Relaxed structures: R-3m Sr3V2O8(0001) on I-42d SiO2(101)

3 cells of Sr3V2O8(0001) on 4 of SiO2(101), with [1-100] along [010]; the film is strained by +5.0% and +1.1% in the plane and −1.6% along its normal. The learned potential PET-MAD placed the film on the substrate, for up to three pairs of terminations. DFT then relaxed up to 6 Å on each side of the interface, with the rest of the substrate held and the rest of the film rigid, and the same atoms of each slab alone.

The interface (152 O, 40 Si, 27 Sr and 18 V atoms), relaxed in r2SCAN+rVV10:
237
Lattice="-9.7713 0 0 -4.8856 -8.7825 0 0 0 53.76" pbc="T T F"
O -11.681 -6.268 7.311
O -6.796 -6.268 7.311
Si -12.254 -6.561 8.702
Si -7.369 -6.561 8.702
O -13.494 -7.641 8.88
O -8.608 -7.641 8.88
O -11.11 -3.245 8.912
O -6.225 -3.245 8.912
Si -10.04 -2.191 9.365
Si -5.154 -2.191 9.365
O -5.521 -0.689 9.4
O -0.635 -0.689 9.4
O -8.03 -5.207 9.488
O -3.144 -5.207 9.488
O -8.594 -2.635 9.737
O -3.708 -2.635 9.737
O -11.121 -7.025 9.849
O -6.236 -7.025 9.849
Si -9.822 -7.939 9.859
Si -4.936 -7.939 9.859
Si -7.444 -3.815 9.877
Si -2.558 -3.815 9.877
O -14.155 -8.125 11.37
O -9.269 -8.125 11.37
O -11.702 -3.647 11.357
O -6.816 -3.647 11.357
Si -9.771 -8.154 12.904
Si -4.886 -8.154 12.904
Si -7.329 -3.762 12.904
Si -2.443 -3.762 12.904
O -8.55 -4.814 12.973
O -3.664 -4.814 12.973
O -6.107 -0.422 12.973
O -1.221 -0.422 12.973
O -10.299 -6.716 13.412
O -5.413 -6.716 13.412
O -7.856 -2.325 13.412
O -2.97 -2.325 13.412
O -13.435 -8.618 13.85
O -8.55 -8.618 13.85
O -10.993 -4.227 13.85
O -6.107 -4.227 13.85
Si -9.771 -5.279 13.919
Si -4.886 -5.279 13.919
Si -7.329 -0.887 13.919
Si -2.443 -0.887 13.919
O -9.244 -5.357 15.441
O -4.359 -5.357 15.441
O -6.801 -0.966 15.441
O -1.916 -0.966 15.441
O -10.993 -6.487 17.033
O -6.107 -6.487 17.033
Si -9.771 -5.436 16.964
Si -4.886 -5.436 16.964
O -8.55 -2.096 17.033
O -3.664 -2.096 17.033
Si -7.328 -1.044 16.964
Si -2.443 -1.044 16.964
O -12.741 -8.389 17.471
O -7.856 -8.389 17.471
O -10.299 -3.998 17.471
O -5.413 -3.998 17.471
O -8.55 -5.901 17.91
O -3.664 -5.901 17.91
O -6.107 -1.509 17.91
O -1.221 -1.509 17.91
Si -12.214 -6.952 17.979
Si -7.329 -6.952 17.979
Si -9.771 -2.561 17.979
Si -4.886 -2.561 17.979
O -11.687 -7.03 19.501
O -6.801 -7.03 19.501
O -9.244 -2.639 19.501
O -4.359 -2.639 19.501
Si -12.214 -7.109 21.024
Si -7.329 -7.109 21.024
Si -9.771 -2.718 21.024
Si -4.886 -2.718 21.024
O -13.435 -8.16 21.093
O -8.55 -8.16 21.093
O -10.993 -3.769 21.093
O -6.107 -3.769 21.093
O -12.741 -5.672 21.531
O -7.856 -5.672 21.531
O -10.298 -1.28 21.531
O -5.413 -1.28 21.531
Si -9.778 -8.633 22.029
Si -4.885 -8.626 22.045
O -10.986 -7.567 21.97
O -6.109 -7.576 21.972
Si -7.334 -4.233 22.028
O -8.547 -3.174 21.964
O -3.669 -3.186 21.97
Si -2.434 -4.218 22.054
O -14.124 -8.706 23.564
O -6.836 -4.346 23.552
O -11.592 -4.097 23.563
O -4.444 -0.087 23.564
O -8.79 -5.577 24.886
Si -7.51 -4.595 24.996
Si -5.101 -0.151 25.029
Si -4.733 -8.483 25.118
O -3.852 -4.464 25.07
Si -2.296 -4.023 25.105
O -6.257 -1.254 25.3
O -1.414 -0.092 25.328
O -10.631 -7.487 25.371
O -4.482 -6.963 25.54
O -8.039 -3.186 25.592
O -6.339 -5.213 25.932
O -2.194 -2.576 25.891
Si -9.897 -6.125 25.974
O -11.121 -4.987 26.027
O -8.707 -0.67 26.025
Si -4.696 -5.436 26.075
O -3.918 -0.548 26.069
Si -7.539 -1.771 26.175
Si -2.365 -0.987 26.278
O -9.254 -6.553 27.335
O -4.322 -5.19 27.574
O -7.163 -1.904 27.754
O -2.005 -0.651 27.824
Sr -10.706 -8.469 28.301
Sr -6.738 -6.445 28.306
Sr -2.232 -3.983 28.493
O -8.212 -4.513 28.718
O -9.774 -2.308 28.812
V -8.243 -2.886 29.011
O -11.644 -6.402 29.097
O -4.051 -1.925 29.129
O -4.597 -7.591 29.198
V -2.953 -0.692 29.416
O -8.627 -7.991 29.522
V -13.21 -6.526 29.881
O -3.899 -4.932 30.198
O -6.216 -0.472 30.632
O -6.74 -5.977 30.696
O -10.989 -3.772 30.712
O -7.81 -2.706 30.66
Sr -9.602 -5.99 30.86
O -2.195 -0.901 30.881
Sr -5.232 -3.155 30.973
Sr -9.46 -0.556 31.004
O -12.86 -7.244 31.369
V -6.478 -6.187 32.341
V -11.2 -3.416 32.346
V -6.313 -0.308 32.308
O -10.524 -7.605 32.842
O -5.511 -7.543 32.804
O -3.068 -3.573 32.835
O -8.049 -6.485 32.93
O -5.891 -4.653 32.932
O -10.458 -1.947 32.889
O -5.265 -1.579 32.902
O -10.247 -4.688 33.011
O -7.869 -0.695 32.956
Sr -12.89 -6.17 33.496
Sr -8.004 -3.243 33.496
Sr -3.119 -0.315 33.496
Sr -9.62 -6.19 34.83
Sr -4.735 -3.263 34.83
Sr -9.62 -0.335 34.83
O -4.76 -5.998 35.445
O -9.645 -3.07 35.445
O -4.76 -0.143 35.445
O -12.214 -7.76 35.463
O -7.045 -7.672 35.469
O -7.328 -4.832 35.463
O -11.93 -4.745 35.469
O -2.443 -1.905 35.463
O -7.045 -1.817 35.469
V -6.374 -6.171 36.011
V -11.26 -3.243 36.011
V -6.374 -0.316 36.011
O -9.662 -6.191 37.23
O -4.776 -3.264 37.23
O -9.662 -0.336 37.23
Sr -12.886 -6.184 37.464
Sr -8 -3.256 37.464
Sr -3.114 -0.329 37.464
O -6.331 -6.165 37.698
O -11.216 -3.238 37.698
O -6.331 -0.31 37.698
V -9.623 -6.19 38.917
V -4.737 -3.262 38.917
V -9.623 -0.335 38.917
O -13.842 -7.615 39.462
O -8.669 -7.528 39.465
O -11.239 -6.364 39.479
O -8.956 -4.687 39.462
O -3.783 -4.601 39.465
O -6.353 -3.437 39.479
O -4.07 -1.76 39.462
O -8.669 -1.673 39.465
O -1.467 -0.509 39.479
Sr -6.376 -6.17 40.099
Sr -11.261 -3.243 40.099
Sr -6.376 -0.315 40.099
Sr -12.878 -6.19 41.433
Sr -7.992 -3.263 41.433
Sr -3.106 -0.335 41.433
O -5.666 -7.771 41.921
O -10.552 -4.844 41.921
O -5.666 -1.917 41.921
O -10.34 -7.654 42.081
O -7.997 -6.058 42.09
O -5.454 -4.726 42.081
O -3.111 -3.131 42.09
O -10.34 -1.799 42.081
O -7.997 -0.203 42.09
V -9.638 -6.157 42.554
V -4.753 -3.23 42.554
V -9.638 -0.302 42.554
O -3.482 -6.117 43.834
O -8.367 -3.189 43.834
O -3.482 -0.262 43.834
Sr -6.134 -6.383 44.114
Sr -11.02 -3.456 44.114
Sr -6.134 -0.528 44.114
O -9.764 -5.924 44.222
O -4.879 -2.996 44.222
O -9.764 -0.069 44.222
V -12.868 -6.274 45.486
V -7.982 -3.347 45.486
V -3.096 -0.419 45.486
O -11.68 -7.477 45.808
O -6.795 -4.549 45.808
O -1.909 -1.622 45.808
O -7.471 -7.657 46.038
O -12.357 -4.73 46.038
O -7.472 -1.802 46.038
O -4.553 -6.695 46.263
O -9.439 -3.768 46.263
O -4.553 -0.84 46.263
Sr -9.55 -6.291 46.463
Sr -4.665 -3.364 46.463
Sr -9.55 -0.436 46.463

The strained slab of R-3m Sr3V2O8(0001) alone (72 O, 27 Sr and 18 V atoms), relaxed in r2SCAN+rVV10:
117
Lattice="-9.7713 0 0 -4.8856 -8.7825 0 0 0 32" pbc="T T F"
Sr -6.452 -6.086 7.005
Sr -11.329 -3.156 7.004
Sr -6.446 -0.232 7.004
O -6.562 -8.591 7.186
O -11.45 -5.659 7.186
O -6.563 -2.737 7.186
O -13.402 -7.644 7.411
O -8.523 -4.713 7.412
O -3.633 -1.788 7.41
O -9.21 -7.827 7.638
O -4.33 -4.904 7.638
O -9.209 -1.971 7.641
V -12.903 -6.095 7.967
V -8.016 -3.167 7.969
V -3.131 -0.24 7.968
O -6.246 -6.437 9.239
O -11.132 -3.507 9.239
O -6.244 -0.581 9.239
Sr -9.855 -5.984 9.359
Sr -4.965 -3.058 9.359
Sr -0.081 -0.128 9.359
O -12.528 -6.245 9.623
O -7.639 -3.32 9.624
O -2.756 -0.392 9.624
V -6.361 -6.21 10.91
V -11.246 -3.281 10.91
V -6.36 -0.355 10.909
O -10.558 -7.632 11.379
O -8 -6.331 11.378
O -5.672 -4.705 11.379
O -3.114 -3.403 11.377
O -10.558 -1.776 11.38
O -8 -0.476 11.376
O -5.428 -7.516 11.534
O -10.314 -4.588 11.533
O -5.428 -1.661 11.533
Sr -12.891 -6.177 12.032
Sr -8.005 -3.25 12.032
Sr -3.119 -0.322 12.032
Sr -9.621 -6.197 13.366
Sr -4.735 -3.269 13.366
Sr -9.621 -0.342 13.366
O -12.214 -7.767 13.999
O -7.045 -7.679 14.005
O -4.76 -6.005 13.981
O -11.931 -4.752 14.005
O -7.329 -4.839 13.999
O -9.646 -3.077 13.981
O -2.443 -1.912 13.999
O -7.045 -1.824 14.005
O -4.76 -0.15 13.981
V -6.375 -6.178 14.547
V -11.26 -3.25 14.547
V -6.374 -0.323 14.547
O -9.663 -6.198 15.766
O -4.777 -3.271 15.766
O -9.663 -0.343 15.766
Sr -12.886 -6.191 16
Sr -8.001 -3.263 16
Sr -3.115 -0.336 16
O -6.332 -6.172 16.234
O -11.217 -3.245 16.234
O -6.332 -0.317 16.234
V -9.624 -6.196 17.453
V -4.738 -3.269 17.453
V -9.624 -0.341 17.453
O -13.842 -7.622 17.998
O -8.669 -7.535 18.001
O -11.239 -6.371 18.016
O -8.957 -4.694 17.998
O -3.784 -4.608 18.001
O -6.354 -3.444 18.016
O -4.071 -1.766 17.998
O -8.669 -1.68 18.001
O -1.468 -0.516 18.016
Sr -6.376 -6.177 18.635
Sr -11.262 -3.25 18.635
Sr -6.376 -0.322 18.635
Sr -12.878 -6.197 19.969
Sr -7.992 -3.269 19.969
Sr -3.107 -0.342 19.969
O -5.667 -7.778 20.457
O -10.553 -4.851 20.457
O -5.667 -1.923 20.457
O -10.341 -7.661 20.617
O -7.997 -6.065 20.627
O -5.455 -4.733 20.617
O -3.112 -3.138 20.627
O -10.341 -1.806 20.617
O -7.997 -0.21 20.627
V -9.639 -6.164 21.091
V -4.753 -3.237 21.091
V -9.639 -0.309 21.091
O -3.482 -6.124 22.37
O -8.368 -3.196 22.37
O -3.482 -0.269 22.37
Sr -6.135 -6.39 22.651
Sr -11.021 -3.463 22.651
Sr -6.135 -0.535 22.651
O -9.765 -5.93 22.759
O -4.879 -3.003 22.759
O -9.765 -0.075 22.759
V -12.868 -6.281 24.022
V -7.983 -3.353 24.022
V -3.097 -0.426 24.022
O -11.681 -7.483 24.345
O -6.795 -4.556 24.345
O -1.909 -1.628 24.345
O -7.472 -7.664 24.575
O -12.358 -4.737 24.575
O -7.472 -1.809 24.575
O -4.554 -6.702 24.799
O -9.44 -3.775 24.799
O -4.554 -0.847 24.799
Sr -9.551 -6.298 24.999
Sr -4.665 -3.371 24.999
Sr -9.551 -0.443 24.999

The interface (152 O, 40 Si, 27 Sr and 18 V atoms), relaxed in r2SCAN+rVV10:
237
Lattice="-9.7713 0 0 -4.8856 -8.7825 0 0 0 56" pbc="T T F"
O -11.186 -6.911 7.165
O -6.301 -6.911 7.165
O -13.116 -8.43 8.471
O -8.23 -8.43 8.471
Si -11.742 -7.487 8.455
Si -6.856 -7.487 8.455
O -10.787 -8.548 9.34
O -5.901 -8.548 9.34
Si -9.269 -0.113 9.537
Si -4.383 -0.113 9.537
O -12.073 -6.428 9.719
O -7.187 -6.428 9.719
O -9.212 -1.652 10.053
O -4.326 -1.652 10.053
O -13.737 -7.892 11.145
O -8.851 -7.892 11.145
Si -12.432 -6.692 11.224
Si -7.546 -6.692 11.224
O -11.154 -3.329 11.232
O -6.268 -3.329 11.232
Si -9.93 -2.277 11.383
Si -5.044 -2.277 11.383
O -7.988 -5.331 11.951
O -3.102 -5.331 11.951
O -11.267 -7.281 12.175
O -6.381 -7.281 12.175
O -8.728 -2.899 12.242
O -3.843 -2.899 12.242
O -5.634 -0.976 12.166
O -0.749 -0.976 12.166
Si -7.426 -3.828 12.27
Si -2.541 -3.828 12.27
Si -10.017 -8.254 12.355
Si -5.131 -8.254 12.355
O -14.13 -8.075 13.75
O -9.244 -8.075 13.75
O -11.687 -3.684 13.75
O -6.801 -3.684 13.75
Si -9.771 -8.154 15.273
Si -4.886 -8.154 15.273
O -8.55 -4.814 15.342
O -3.664 -4.814 15.342
Si -7.329 -3.762 15.273
Si -2.443 -3.762 15.273
O -6.107 -0.422 15.342
O -1.221 -0.422 15.342
O -10.299 -6.716 15.78
O -5.413 -6.716 15.78
O -7.856 -2.325 15.78
O -2.97 -2.325 15.78
O -13.435 -8.618 16.218
O -8.55 -8.618 16.218
O -10.993 -4.227 16.218
O -6.107 -4.227 16.218
Si -9.771 -5.279 16.288
Si -4.886 -5.279 16.288
Si -7.329 -0.887 16.288
Si -2.443 -0.887 16.288
O -9.244 -5.357 17.81
O -4.359 -5.357 17.81
O -6.801 -0.966 17.81
O -1.916 -0.966 17.81
Si -9.771 -5.436 19.333
Si -4.886 -5.436 19.333
Si -7.328 -1.044 19.333
Si -2.443 -1.044 19.333
O -10.993 -6.487 19.402
O -6.107 -6.487 19.402
O -8.55 -2.096 19.402
O -3.664 -2.096 19.402
O -12.741 -8.389 19.84
O -7.856 -8.389 19.84
O -10.299 -3.998 19.84
O -5.413 -3.998 19.84
Si -12.214 -6.952 20.348
Si -7.329 -6.952 20.348
O -8.55 -5.901 20.278
O -3.664 -5.901 20.278
Si -9.771 -2.561 20.348
Si -4.886 -2.561 20.348
O -6.107 -1.509 20.278
O -1.221 -1.509 20.278
O -11.687 -7.03 21.87
O -6.801 -7.03 21.87
O -9.244 -2.639 21.87
O -4.359 -2.639 21.87
Si -12.408 -6.873 23.298
Si -7.524 -6.853 23.296
O -6.315 -3.389 23.35
O -11.177 -3.462 23.408
Si -9.879 -2.511 23.358
Si -4.994 -2.479 23.354
O -13.617 -7.899 23.51
O -8.744 -7.86 23.527
O -3.19 -5.38 23.478
O -8.041 -5.349 23.472
O -0.673 -1.004 23.64
O -5.524 -0.979 23.717
Si -2.628 -4.063 24.259
Si -7.474 -4.035 24.25
Si -5.085 -8.447 24.4
O -6.289 -7.161 24.437
O -8.716 -2.999 24.398
O -3.843 -2.999 24.387
Si -9.95 -8.41 24.465
O -11.204 -7.166 24.474
O -11.779 -4.657 25.637
O -6.715 -4.629 25.571
O -14.614 -8.752 25.918
O -9.663 -8.662 25.995
Si -11.655 -6.187 26.141
Si -6.696 -6.169 26.078
O -8.185 -6.65 26.16
O -13.058 -6.832 26.347
O -5.629 -6.61 27.125
O -10.486 -6.488 27.117
Si -4.401 -7.761 27.202
Si -9.197 -7.538 27.168
O -13.751 -8.492 28.458
O -8.62 -7.981 28.496
Sr -4.048 -3.804 30.805
Sr -8.757 -0.767 30.759
Sr -8.581 -7.152 30.909
O -4.028 -6.301 31.028
O -10.658 -5.465 31.049
O -1.827 -2.8 31.049
O -6.076 -2.415 31.026
O -8.867 -3.288 31.084
O -6.06 -8.258 31.396
O -11.497 -8.5 31.544
O -6.661 -5.56 31.645
V -10.374 -3.878 31.606
O -3.963 -0.724 31.666
V -5.435 -6.73 31.91
V -5.617 -1.054 31.957
O -9.181 -6.766 33.108
O -3.778 -3.985 33.061
O -8.984 -1.172 33.095
Sr -11.994 -6.553 33.152
Sr -7.373 -3.67 33.215
Sr -2.055 -1.271 33.194
O -10.413 -3.856 33.336
O -4.961 -6.828 33.529
O -5.868 -1.515 33.567
V -3.918 -3.934 34.746
V -8.867 -6.843 34.751
V -8.831 -1.012 34.776
O -7.799 -8.147 35.133
O -5.538 -4.186 35.235
O -12.983 -8.323 35.255
O -8.222 -5.321 35.252
O -2.896 -5.197 35.325
O -3.302 -2.409 35.267
O -10.43 -7.122 35.39
O -7.942 -2.368 35.357
O -0.666 -1.164 35.354
Sr -5.577 -6.819 35.882
Sr -10.463 -3.892 35.882
Sr -5.577 -0.964 35.882
Sr -12.079 -6.839 37.216
Sr -7.194 -3.911 37.216
Sr -2.308 -0.984 37.216
O -4.901 -8.409 37.849
O -7.218 -6.647 37.831
O -9.787 -5.481 37.849
O -2.333 -3.719 37.831
O -4.901 -2.554 37.849
O -7.218 -0.792 37.831
O -9.503 -8.321 37.854
O -4.617 -5.394 37.854
O -9.503 -2.466 37.854
V -8.833 -6.82 38.397
V -3.947 -3.892 38.397
V -8.833 -0.965 38.397
O -12.121 -6.84 39.616
O -7.235 -3.913 39.616
O -2.349 -0.985 39.616
Sr -5.573 -6.832 39.849
Sr -10.459 -3.905 39.849
Sr -5.573 -0.978 39.849
O -8.79 -6.814 40.084
O -3.904 -3.887 40.084
O -8.79 -0.959 40.084
V -12.082 -6.838 41.303
V -7.196 -3.911 41.303
V -2.311 -0.983 41.303
O -6.529 -8.263 41.848
O -11.415 -5.336 41.848
O -6.529 -2.408 41.848
O -11.127 -8.177 41.851
O -3.926 -7.013 41.865
O -6.242 -5.25 41.851
O -8.812 -4.086 41.865
O -1.356 -2.322 41.851
O -3.926 -1.158 41.865
Sr -8.834 -6.819 42.484
Sr -3.949 -3.892 42.484
Sr -8.835 -0.964 42.484
Sr -5.565 -6.839 43.818
Sr -10.451 -3.911 43.818
Sr -5.565 -0.984 43.818
O -8.125 -8.42 44.307
O -3.239 -5.493 44.307
O -8.125 -2.565 44.307
O -12.799 -8.303 44.467
O -10.455 -6.707 44.476
O -7.913 -5.375 44.467
O -5.57 -3.78 44.476
O -3.027 -2.448 44.467
O -0.684 -0.852 44.476
V -12.097 -6.806 44.94
V -7.211 -3.879 44.94
V -2.326 -0.951 44.94
O -5.94 -6.766 46.22
O -10.826 -3.838 46.22
O -5.94 -0.911 46.22
Sr -8.593 -7.032 46.5
Sr -3.707 -4.105 46.5
Sr -8.593 -1.177 46.5
O -12.223 -6.572 46.608
O -7.337 -3.645 46.608
O -2.452 -0.717 46.608
V -5.555 -6.923 47.871
V -10.441 -3.995 47.871
V -5.555 -1.068 47.871
O -14.139 -8.125 48.194
O -9.253 -5.198 48.194
O -4.368 -2.27 48.194
O -9.93 -8.306 48.424
O -5.045 -5.379 48.424
O -9.93 -2.451 48.424
O -7.012 -7.344 48.648
O -11.898 -4.416 48.648
O -7.012 -1.489 48.648
Sr -12.009 -6.94 48.848
Sr -7.123 -4.013 48.848
Sr -2.238 -1.085 48.848
